Relaxed structures from a DFT study of these cases:
- tetrakis(dimethylamido)hafnium adsorbed on a full inhibitor layer of pyrrole (bound by pyrrole → C4H4N* + ½ H2; 4.0 per nm²) on bare Cu(111)
- the reaction Hf(NMe2)4 → Hf(NMe2)3* + NMe2* (Hf(NMe2)4 = tetrakis(dimethylamido)hafnium) at a full inhibitor layer of pyrrole (bound by pyrrole → C4H4N* + ½ H2; 4.0 per nm²) on bare Cu(111)
- the reaction Hf(NMe2)4 → C8H23HfN4* + H* (by C-H scission; Hf(NMe2)4 = tetrakis(dimethylamido)hafnium) at a full inhibitor layer of pyrrole (bound by pyrrole → C4H4N* + ½ H2; 4.0 per nm²) on bare Cu(111)
- the reaction [C4H4N]* + Hf(NMe2)4 → NMe2* + [C4H4N]Hf(NMe2)3* (Hf(NMe2)4 = tetrakis(dimethylamido)hafnium) at a full inhibitor layer of pyrrole (bound by pyrrole → C4H4N* + ½ H2; 4.0 per nm²) on bare Cu(111)
- tetrakis(dimethylamido)hafnium adsorbed on a full inhibitor layer of pyrrole (bound by pyrrole → C4H4N* + ½ H2; 4.0 per nm²), less one molecule per cell, on bare Cu(111)
- the reaction Hf(NMe2)4 → Hf(NMe2)3* + NMe2* (Hf(NMe2)4 = tetrakis(dimethylamido)hafnium) at a full inhibitor layer of pyrrole (bound by pyrrole → C4H4N* + ½ H2; 4.0 per nm²), less one molecule per cell, on bare Cu(111)
- the reaction [C4H4N]* + Hf(NMe2)4 → NMe2* + [C4H4N]Hf(NMe2)3* (Hf(NMe2)4 = tetrakis(dimethylamido)hafnium) at a full inhibitor layer of pyrrole (bound by pyrrole → C4H4N* + ½ H2; 4.0 per nm²), less one molecule per cell, on bare Cu(111)
- the reaction Hf(NMe2)4 → C8H23HfN4* + H* (by C-H scission; Hf(NMe2)4 = tetrakis(dimethylamido)hafnium) at a full inhibitor layer of pyrrole (bound by pyrrole → C4H4N* + ½ H2; 4.0 per nm²), less one molecule per cell, on bare Cu(111)

They can include metastable forms and reference structures, such as a clean host or a free molecule. Learned potentials proposed many of the starting structures, and made any amorphous part.

A slab (C28Cu108H44HfN9), relaxed in r2SCAN+rVV10 with the first 54 atoms held:
190
Lattice="13.0813 0 0 -6.5407 11.3288 0 0 0 27.5" pbc="T T F"
Cu 2.907 0 6
Cu 7.267 0 6
Cu 11.628 0 6
Cu 0.727 1.259 6
Cu 5.087 1.259 6
Cu 9.448 1.259 6
Cu -1.454 2.518 6
Cu 2.907 2.518 6
Cu 7.267 2.518 6
Cu 0.727 3.776 6
Cu 5.087 3.776 6
Cu 9.448 3.776 6
Cu -1.454 5.035 6
Cu 2.907 5.035 6
Cu 7.267 5.035 6
Cu -3.634 6.294 6
Cu 0.727 6.294 6
Cu 5.087 6.294 6
Cu -1.454 7.553 6
Cu 2.907 7.553 6
Cu 7.267 7.553 6
Cu -3.634 8.811 6
Cu 0.727 8.811 6
Cu 5.087 8.811 6
Cu -5.814 10.07 6
Cu -1.453 10.07 6
Cu 2.907 10.07 6
Cu 1.454 0 8.055
Cu 5.814 0 8.055
Cu 10.174 0 8.055
Cu -0.727 1.259 8.055
Cu 3.634 1.259 8.055
Cu 7.994 1.259 8.055
Cu 1.454 2.518 8.055
Cu 5.814 2.518 8.055
Cu 10.174 2.518 8.055
Cu -0.727 3.776 8.055
Cu 3.634 3.776 8.055
Cu 7.994 3.776 8.055
Cu -2.907 5.035 8.055
Cu 1.454 5.035 8.055
Cu 5.814 5.035 8.055
Cu -0.727 6.294 8.055
Cu 3.634 6.294 8.055
Cu 7.994 6.294 8.055
Cu -2.907 7.553 8.055
Cu 1.454 7.553 8.055
Cu 5.814 7.553 8.055
Cu -5.087 8.811 8.055
Cu -0.727 8.811 8.055
Cu 3.634 8.811 8.055
Cu -2.907 10.07 8.055
Cu 1.454 10.07 8.055
Cu 5.814 10.07 8.055
Cu 4.356 5.024 10.049
Cu 4.381 0.015 10.1
Cu 10.891 1.224 10.141
Cu 2.162 1.251 10.116
Cu 6.531 1.25 10.091
Cu -0.009 2.488 10.109
Cu 4.329 2.486 10.136
Cu 2.178 3.742 10.087
Cu 6.546 3.743 10.106
Cu 10.875 3.755 10.117
Cu 8.729 5.012 10.117
Cu 0.001 5.05 10.102
Cu -2.212 6.266 10.093
Cu 2.159 6.29 10.101
Cu 6.55 6.292 10.105
Cu 0.002 7.527 10.099
Cu 8.691 7.514 10.14
Cu 4.343 7.55 10.097
Cu -2.189 8.792 10.054
Cu 2.184 8.808 10.138
Cu 6.537 8.794 10.087
Cu 0.001 10.031 10.073
Cu -4.369 10.055 10.055
Cu 4.37 10.074 10.114
Cu 2.191 11.316 10.08
Cu -0.006 0.015 10.153
Cu 8.689 2.499 10.167
Cu 2.908 5.003 12.049
Cu -1.494 7.541 12.049
Cu 0.731 11.249 12.028
Cu 11.619 2.497 12.12
Cu 0.695 3.797 12.051
Cu 5.044 3.809 12.063
Cu -1.448 5.014 12.1
Cu 7.246 5.003 12.093
Cu 5.059 6.258 12.071
Cu -3.609 8.8 12.068
Cu 5.082 8.788 12.098
Cu -1.452 10.03 12.081
Cu -5.763 10.055 12.066
Cu -3.591 11.257 12.051
Cu 5.081 1.234 12.219
Cu 9.422 1.219 12.158
Cu 7.211 2.436 12.243
Cu 9.404 3.711 12.218
Cu 0.707 6.276 12.23
Cu 9.455 6.275 12.207
Cu 2.935 7.533 12.159
Cu 7.228 7.555 12.221
Cu 0.704 8.796 12.156
Cu 2.912 10.074 12.175
Cu 5.155 11.299 12.245
Cu 0.769 1.245 12.288
Cu 2.906 2.515 12.251
N 6.105 1.837 13.931
N 1.89 1.864 13.852
N 1.091 7.041 14.001
H 3.077 0.112 14.143
N 6.96 7.921 14.114
H 0.746 3.631 14.172
C 8.723 5.203 14.238
H 7.649 5.351 14.272
H 5.16 9.445 14.312
C 4.685 10.42 14.284
H 5.484 3.851 14.37
C 9.378 3.969 14.445
H 2.995 6.138 14.382
C -3.367 6.213 14.442
H -0.626 8.267 14.395
H -4.654 9.449 14.404
H 2.491 9.921 14.421
C 3.273 10.671 14.361
H 0.105 11.123 14.353
C 11.844 0.3 14.646
H 8.886 3.029 14.637
H 5.456 6.493 14.629
H -3.547 7.27 14.57
C 2.588 0.912 14.72
C 1.338 2.887 14.728
C 2.303 6.926 14.652
C 0.398 8.034 14.662
H -0.187 0.463 14.828
C 6.33 0.747 14.763
C 9.686 0.669 14.793
C 5.717 2.872 14.773
N -2.395 4.185 14.843
C -2.197 5.525 14.802
C 7.687 8.811 14.87
N 10.909 1.24 14.999
C 6.141 7.25 14.99
H 8.77 1.163 15.086
H -1.248 5.955 15.085
H 3.372 1.411 15.302
H 2.129 3.423 15.271
H 1.893 0.429 15.425
H 0.676 2.437 15.495
C 2.359 7.799 15.73
C 1.142 8.505 15.738
H 0.532 5.07 15.838
C 6.097 1.087 16.076
C 5.709 2.451 16.083
C 7.359 8.685 16.208
C 6.363 7.685 16.285
H 3.186 7.909 16.414
H 0.831 9.262 16.443
Hf 11.253 2.798 16.643
H 6.189 0.431 16.928
H 5.447 3.05 16.942
C 0.378 5.17 16.912
H -5.283 9.235 17.027
H 9.382 4.966 17.072
H 0.164 6.229 17.114
H 5.872 7.321 17.175
H 4.22 11.184 17.214
H 7.806 4.191 17.273
H 5.857 10.541 17.29
N -0.68 4.313 17.383
H 1.339 4.944 17.404
N 12.245 1.302 17.637
N 9.467 2.913 17.583
C 8.835 4.222 17.658
C 5.177 11.281 17.733
H 1.172 0.678 17.873
H 0.859 2.388 18.225
C 0.445 1.383 18.308
H 7.756 1.886 18.252
H 9.271 0.981 18.385
C 8.828 1.972 18.476
H 8.796 4.587 18.695
C -0.929 4.555 18.797
H 5.014 10.996 18.783
H -1.243 5.594 18.977
H -1.712 3.895 19.182
H 0.359 1.13 19.376
H -0.025 4.375 19.399
H 8.92 2.287 19.527

A slab (C20Cu108H20N5), relaxed in r2SCAN+rVV10 with the first 54 atoms held:
153
Lattice="13.0813 0 0 -6.5407 11.3288 0 0 0 25" pbc="T T F"
Cu 2.907 0 6
Cu 7.267 0 6
Cu 11.628 0 6
Cu 0.727 1.259 6
Cu 5.087 1.259 6
Cu 9.448 1.259 6
Cu -1.454 2.518 6
Cu 2.907 2.518 6
Cu 7.267 2.518 6
Cu 0.727 3.776 6
Cu 5.087 3.776 6
Cu 9.448 3.776 6
Cu -1.454 5.035 6
Cu 2.907 5.035 6
Cu 7.267 5.035 6
Cu -3.634 6.294 6
Cu 0.727 6.294 6
Cu 5.087 6.294 6
Cu -1.454 7.553 6
Cu 2.907 7.553 6
Cu 7.267 7.553 6
Cu -3.634 8.811 6
Cu 0.727 8.811 6
Cu 5.087 8.811 6
Cu -5.814 10.07 6
Cu -1.453 10.07 6
Cu 2.907 10.07 6
Cu 1.454 0 8.056
Cu 5.814 0 8.056
Cu 10.174 0 8.056
Cu -0.727 1.259 8.056
Cu 3.634 1.259 8.056
Cu 7.994 1.259 8.056
Cu 1.454 2.518 8.056
Cu 5.814 2.518 8.056
Cu 10.174 2.518 8.056
Cu -0.727 3.776 8.056
Cu 3.634 3.776 8.056
Cu 7.994 3.776 8.056
Cu -2.907 5.035 8.056
Cu 1.454 5.035 8.056
Cu 5.814 5.035 8.056
Cu -0.727 6.294 8.056
Cu 3.634 6.294 8.056
Cu 7.994 6.294 8.056
Cu -2.907 7.553 8.056
Cu 1.454 7.553 8.056
Cu 5.814 7.553 8.056
Cu -5.087 8.811 8.056
Cu -0.727 8.811 8.056
Cu 3.634 8.811 8.056
Cu -2.907 10.07 8.056
Cu 1.454 10.07 8.056
Cu 5.814 10.07 8.056
Cu 4.343 5.027 10.046
Cu -4.349 10.062 10.045
Cu 4.379 0.018 10.106
Cu 2.175 1.249 10.068
Cu 6.534 1.248 10.103
Cu 10.889 1.235 10.135
Cu -0.051 2.507 10.126
Cu 4.36 2.487 10.098
Cu 8.698 2.519 10.137
Cu 2.158 3.758 10.066
Cu 6.542 3.757 10.09
Cu 8.736 5.034 10.128
Cu -2.201 6.242 10.123
Cu 2.158 6.292 10.109
Cu 6.542 6.293 10.089
Cu -0.007 7.523 10.113
Cu 8.696 7.534 10.129
Cu 4.342 7.565 10.13
Cu -2.184 8.786 10.056
Cu 2.179 8.8 10.145
Cu 6.526 8.799 10.092
Cu 0.004 10.035 10.084
Cu 2.189 11.312 10.086
Cu 6.53 11.323 10.062
Cu 10.896 3.74 10.175
Cu -0.01 5.044 10.156
Cu 4.363 10.05 10.152
Cu -5.732 10.091 12.021
Cu 2.925 0.008 12.104
Cu 0.782 1.249 12.084
Cu 9.36 1.238 12.097
Cu 2.895 2.502 12.114
Cu 0.749 3.722 12.12
Cu 5.037 3.795 12.052
Cu 2.891 4.978 12.06
Cu 7.231 5.014 12.096
Cu 5.046 6.222 12.054
Cu -1.513 7.552 12.066
Cu -3.624 8.865 12.071
Cu -1.475 10.049 12.074
Cu 5.208 11.234 12.124
Cu 0.712 11.263 12.061
Cu 7.189 2.492 12.189
Cu 9.391 3.78 12.196
Cu -1.403 4.959 12.216
Cu 0.718 6.279 12.231
Cu 9.38 6.379 12.213
Cu 2.94 7.526 12.198
Cu 7.223 7.552 12.179
Cu 0.706 8.811 12.161
Cu 2.922 10.051 12.208
Cu 5.049 1.252 12.25
Cu 11.629 2.417 12.299
Cu 5.125 8.757 12.26
N 5.947 1.661 13.964
N 1.148 7.104 13.966
N 6.466 8.109 13.951
N 11.051 1.443 14.067
N -1.945 5.155 14.12
C 9.718 1.076 14.182
C -2.446 6.429 14.204
C 11.776 0.291 14.277
C 10.059 4.319 14.332
H -1.771 7.271 14.292
H -5.368 9.831 14.287
H 12.843 0.353 14.437
H 8.945 1.814 14.37
H 5.546 3.734 14.36
H 2.914 5.966 14.368
H -0.397 8.549 14.363
H -0.063 10.963 14.404
H 10.262 3.286 14.546
H 5.307 6.38 14.463
C 9.249 6.422 14.474
C 4.381 10.523 14.528
C 3.067 11.023 14.459
C 8.886 5.057 14.568
C 2.337 6.846 14.621
C 0.571 8.157 14.644
C 5.953 2.805 14.742
C 7.148 9.023 14.739
H 2.173 10.495 14.743
C 6.434 0.652 14.772
C 5.904 7.203 14.833
H 8.648 7.273 14.753
H 4.667 9.529 14.836
H 7.928 4.658 14.868
C 2.481 7.688 15.717
C 1.35 8.518 15.735
C 6.752 1.146 16.02
C 6.447 2.527 16.001
C 6.212 7.539 16.132
C 7.012 8.708 16.072
H 3.298 7.679 16.42
H 1.108 9.277 16.464
H 6.546 3.227 16.815
H 7.148 0.582 16.851
H 7.44 9.249 16.902
H 5.903 7.008 17.02

A slab (C28Cu108H44HfN9), relaxed in r2SCAN+rVV10 with the first 54 atoms held:
190
Lattice="13.0813 0 0 -6.5407 11.3288 0 0 0 27.5" pbc="T T F"
Cu 2.907 0 6
Cu 7.267 0 6
Cu 11.628 0 6
Cu 0.727 1.259 6
Cu 5.087 1.259 6
Cu 9.448 1.259 6
Cu -1.454 2.518 6
Cu 2.907 2.518 6
Cu 7.267 2.518 6
Cu 0.727 3.776 6
Cu 5.087 3.776 6
Cu 9.448 3.776 6
Cu -1.454 5.035 6
Cu 2.907 5.035 6
Cu 7.267 5.035 6
Cu -3.634 6.294 6
Cu 0.727 6.294 6
Cu 5.087 6.294 6
Cu -1.454 7.553 6
Cu 2.907 7.553 6
Cu 7.267 7.553 6
Cu -3.634 8.811 6
Cu 0.727 8.811 6
Cu 5.087 8.811 6
Cu -5.814 10.07 6
Cu -1.453 10.07 6
Cu 2.907 10.07 6
Cu 1.454 0 8.055
Cu 5.814 0 8.055
Cu 10.174 0 8.055
Cu -0.727 1.259 8.055
Cu 3.634 1.259 8.055
Cu 7.994 1.259 8.055
Cu 1.454 2.518 8.055
Cu 5.814 2.518 8.055
Cu 10.174 2.518 8.055
Cu -0.727 3.776 8.055
Cu 3.634 3.776 8.055
Cu 7.994 3.776 8.055
Cu -2.907 5.035 8.055
Cu 1.454 5.035 8.055
Cu 5.814 5.035 8.055
Cu -0.727 6.294 8.055
Cu 3.634 6.294 8.055
Cu 7.994 6.294 8.055
Cu -2.907 7.553 8.055
Cu 1.454 7.553 8.055
Cu 5.814 7.553 8.055
Cu -5.087 8.811 8.055
Cu -0.727 8.811 8.055
Cu 3.634 8.811 8.055
Cu -2.907 10.07 8.055
Cu 1.454 10.07 8.055
Cu 5.814 10.07 8.055
Cu 4.328 0.005 10.138
Cu 13.073 0.002 10.108
Cu 2.162 1.24 10.115
Cu 6.532 1.241 10.089
Cu 10.893 1.265 10.138
Cu 4.38 2.476 10.101
Cu 8.731 2.505 10.081
Cu 10.908 3.744 10.117
Cu 2.174 3.764 10.056
Cu 6.541 3.786 10.074
Cu -0.005 5.026 10.089
Cu 4.351 5.027 10.053
Cu 8.725 5.009 10.14
Cu -2.198 6.266 10.097
Cu 2.15 6.306 10.14
Cu 6.543 6.291 10.101
Cu 0.009 7.527 10.104
Cu 8.699 7.53 10.098
Cu 4.332 7.552 10.092
Cu -2.186 8.795 10.05
Cu 2.188 8.807 10.114
Cu 6.542 8.77 10.103
Cu -4.362 10.076 10.088
Cu 0.001 10.075 10.106
Cu 4.333 10.063 10.117
Cu -0.007 2.477 10.151
Cu 2.148 11.315 10.162
Cu 7.27 2.566 12.031
Cu 5.047 6.272 12.049
Cu 9.419 1.264 12.144
Cu 2.947 2.554 12.055
Cu 0.777 3.758 12.064
Cu 5.087 3.784 12.084
Cu -1.461 5.024 12.1
Cu 2.932 5.013 12.067
Cu -1.486 7.554 12.071
Cu -3.635 8.808 12.051
Cu 0.705 8.812 12.087
Cu 5.093 8.799 12.102
Cu -1.501 10.006 12.066
Cu 7.234 10.017 12.053
Cu 5.076 11.318 12.12
Cu 7.207 0.049 12.24
Cu 5.081 1.25 12.218
Cu -1.385 2.511 12.248
Cu 9.451 3.737 12.186
Cu 7.243 5.018 12.155
Cu -3.612 6.282 12.153
Cu 0.688 6.261 12.222
Cu 2.918 7.54 12.206
Cu 7.248 7.537 12.233
Cu 2.86 10.104 12.217
Cu 0.763 1.236 12.285
Cu -3.64 11.302 12.251
N 1.882 0.623 13.852
N 6.113 0.633 13.933
N 7.621 6.793 14.015
H 3.057 2.385 14.137
N 0.431 5.916 14.115
C 2.179 8.654 14.234
H -5.789 10.177 14.178
C -1.873 3.444 14.273
H -1.392 4.418 14.305
H 1.105 8.503 14.265
H 6.64 2.677 14.36
C 9.797 3.201 14.376
H 1.901 4.393 14.416
H 5.9 5.571 14.401
C 3.172 7.644 14.437
H -3.56 7.699 14.403
H -1.053 9.947 14.365
C 2.832 9.888 14.447
H 9.021 3.956 14.452
C -1.254 2.228 14.617
H 2.992 6.587 14.568
H -1.078 7.344 14.619
H 2.339 10.83 14.632
C 2.572 1.583 14.717
C 6.918 5.812 14.683
C 8.822 6.921 14.683
C -5.207 10.93 14.732
C 6.316 1.725 14.766
C 9.67 1.877 14.815
H -0.203 2.061 14.795
C 4.34 8.334 14.804
N 4.138 9.673 14.85
C -0.833 10.929 14.77
C 1.161 5.034 14.878
N 10.891 1.296 14.991
C -0.388 6.593 14.986
H 8.757 1.384 15.118
H 5.288 7.905 15.088
H 3.36 1.093 15.302
H -4.416 10.405 15.285
H 1.872 2.066 15.418
H 0.663 0.053 15.491
C 7.647 5.357 15.775
C 8.863 6.064 15.774
H 7.059 8.77 15.871
C 5.669 0.026 16.078
C 6.054 1.39 16.074
C 0.833 5.17 16.215
C -0.166 6.169 16.284
H 7.326 4.611 16.488
H -3.4 5.965 16.472
Hf 4.703 11.073 16.641
H 6.123 2.05 16.926
C 6.891 8.681 16.943
H -1.151 10.757 16.933
H 1.272 4.628 17.038
H 6.654 7.627 17.149
H 2.849 8.903 17.093
H 10.745 2.689 17.197
H -0.658 6.539 17.171
H -0.699 3.335 17.266
H 1.265 9.667 17.273
H 7.85 8.891 17.445
N 5.846 9.561 17.397
N 12.233 1.246 17.626
N 2.912 10.965 17.573
C -1.377 2.597 17.714
C 2.291 9.651 17.664
H 1.161 1.871 17.855
H 0.846 0.165 18.225
H 7.731 0.645 18.237
C 0.433 1.172 18.298
H 9.23 1.578 18.346
C 8.805 0.58 18.456
H 2.25 9.302 18.707
H -1.539 2.887 18.763
C 5.588 9.345 18.814
H 5.255 8.315 19.009
H 4.815 10.024 19.186
H 0.347 1.436 19.363
H 6.492 9.52 19.416
H 8.908 0.283 19.512

A slab (C28Cu108H44HfN9), relaxed in r2SCAN+rVV10 with the first 54 atoms held:
190
Lattice="13.0813 0 0 -6.5407 11.3288 0 0 0 27.5" pbc="T T F"
Cu 2.907 0 6
Cu 7.267 0 6
Cu 11.628 0 6
Cu 0.727 1.259 6
Cu 5.087 1.259 6
Cu 9.448 1.259 6
Cu -1.454 2.518 6
Cu 2.907 2.518 6
Cu 7.267 2.518 6
Cu 0.727 3.776 6
Cu 5.087 3.776 6
Cu 9.448 3.776 6
Cu -1.454 5.035 6
Cu 2.907 5.035 6
Cu 7.267 5.035 6
Cu -3.634 6.294 6
Cu 0.727 6.294 6
Cu 5.087 6.294 6
Cu -1.454 7.553 6
Cu 2.907 7.553 6
Cu 7.267 7.553 6
Cu -3.634 8.811 6
Cu 0.727 8.811 6
Cu 5.087 8.811 6
Cu -5.814 10.07 6
Cu -1.453 10.07 6
Cu 2.907 10.07 6
Cu 1.454 0 8.055
Cu 5.814 0 8.055
Cu 10.174 0 8.055
Cu -0.727 1.259 8.055
Cu 3.634 1.259 8.055
Cu 7.994 1.259 8.055
Cu 1.454 2.518 8.055
Cu 5.814 2.518 8.055
Cu 10.174 2.518 8.055
Cu -0.727 3.776 8.055
Cu 3.634 3.776 8.055
Cu 7.994 3.776 8.055
Cu -2.907 5.035 8.055
Cu 1.454 5.035 8.055
Cu 5.814 5.035 8.055
Cu -0.727 6.294 8.055
Cu 3.634 6.294 8.055
Cu 7.994 6.294 8.055
Cu -2.907 7.553 8.055
Cu 1.454 7.553 8.055
Cu 5.814 7.553 8.055
Cu -5.087 8.811 8.055
Cu -0.727 8.811 8.055
Cu 3.634 8.811 8.055
Cu -2.907 10.07 8.055
Cu 1.454 10.07 8.055
Cu 5.814 10.07 8.055
Cu 2.184 3.761 10.046
Cu -2.192 8.8 10.042
Cu 4.326 0.009 10.133
Cu 13.071 0 10.111
Cu 2.159 1.24 10.118
Cu 6.534 1.241 10.088
Cu -0.013 2.464 10.143
Cu 4.384 2.475 10.098
Cu 8.739 2.493 10.083
Cu -2.148 3.765 10.141
Cu 6.547 3.786 10.071
Cu -0.005 5.021 10.083
Cu 4.356 5.031 10.059
Cu 8.721 5.017 10.134
Cu -2.193 6.256 10.117
Cu 2.152 6.303 10.134
Cu 6.533 6.286 10.109
Cu 0.003 7.531 10.075
Cu 8.699 7.522 10.104
Cu 4.326 7.556 10.108
Cu 2.187 8.808 10.102
Cu 6.542 8.766 10.103
Cu -4.367 10.078 10.083
Cu -0.003 10.087 10.09
Cu 4.342 10.067 10.104
Cu 10.88 1.263 10.158
Cu 2.159 11.325 10.204
Cu 7.27 2.558 12.018
Cu 0.792 3.725 12.026
Cu -1.484 7.596 12.036
Cu -3.641 8.809 12.043
Cu 2.961 2.546 12.053
Cu 5.083 3.782 12.073
Cu 9.473 3.75 12.116
Cu 2.914 5.008 12.068
Cu 5.022 6.287 12.074
Cu 0.689 8.83 12.051
Cu 5.086 8.811 12.106
Cu -1.509 10.025 12.058
Cu 7.239 10.008 12.053
Cu 5.086 11.299 12.125
Cu 7.221 0.021 12.244
Cu 5.094 1.241 12.223
Cu -1.389 2.511 12.236
Cu -1.392 5.046 12.213
Cu 7.239 5.004 12.16
Cu -3.589 6.271 12.179
Cu 0.698 6.287 12.17
Cu 2.865 7.543 12.224
Cu 7.229 7.531 12.231
Cu 2.892 10.048 12.207
Cu -3.637 11.31 12.244
Cu 0.762 1.222 12.298
Cu 9.414 1.253 12.253
N 1.9 0.61 13.865
N 6.114 0.63 13.938
N -0.146 5.725 13.935
N 7.64 6.669 13.967
H 2.993 2.42 14.161
H -5.704 10.122 14.181
C 9.668 2.578 14.293
C 11.042 2.997 14.314
H 8.809 3.234 14.336
H 1.23 4.112 14.293
H -3.556 7.6 14.329
H 6.553 2.688 14.364
H -1.693 4.015 14.408
H 5.979 5.377 14.382
H -1.418 7.379 14.421
H 1.389 7.617 14.397
C 2.439 7.875 14.361
H -0.91 9.905 14.366
C 8.907 6.731 14.515
C 2.943 9.185 14.516
C 9.67 1.221 14.645
C 7.024 5.591 14.567
C 3.54 7.008 14.622
H 2.344 10.078 14.622
C 2.58 1.574 14.732
C 11.775 1.855 14.664
C 0.649 4.915 14.732
H 3.504 5.931 14.687
C -5.125 10.876 14.736
C 6.33 1.712 14.778
C -0.742 6.625 14.801
C -0.712 10.889 14.776
H 8.805 0.635 14.918
N 10.953 0.792 14.912
H -0.25 1.799 14.877
C 4.614 7.835 14.947
N 4.259 9.149 14.915
H 5.609 7.544 15.232
H -4.296 10.36 15.241
H 3.416 1.109 15.27
H 1.887 1.994 15.48
C 7.865 5.024 15.524
C 9.067 5.743 15.486
H -5.777 11.283 15.535
H 7.353 8.642 15.847
C 6.189 1.338 16.095
C 0.555 5.293 16.053
H -3.134 5.589 16.092
C -0.34 6.391 16.098
C -0.667 11.285 16.094
H 7.621 4.196 16.174
Hf 4.816 10.646 16.618
H 1.072 4.84 16.885
C 7.202 8.492 16.916
H 6.292 1.98 16.957
H -0.65 6.944 16.972
H -0.847 10.655 16.953
H 10.723 2.291 17.109
H 7.083 7.41 17.079
H -0.744 2.997 17.217
H 3.016 8.401 17.151
H 1.42 9.147 17.303
H -4.949 8.789 17.428
N 6.064 9.233 17.399
N 12.25 0.905 17.587
N 3.049 10.473 17.584
C 11.672 2.235 17.65
C 2.446 9.155 17.7
H 1.143 1.617 17.87
H 7.852 0.161 18.199
C 0.431 0.892 18.299
H 9.347 1.095 18.33
H -5.652 11.232 18.253
C 8.921 0.098 18.442
H 11.476 2.529 18.693
H 2.402 8.833 18.752
C 5.814 8.924 18.799
H 5.594 7.856 18.94
H 4.969 9.499 19.186
H 0.301 1.166 19.357
H 6.688 9.165 19.423
H 2.463 11.141 19.502
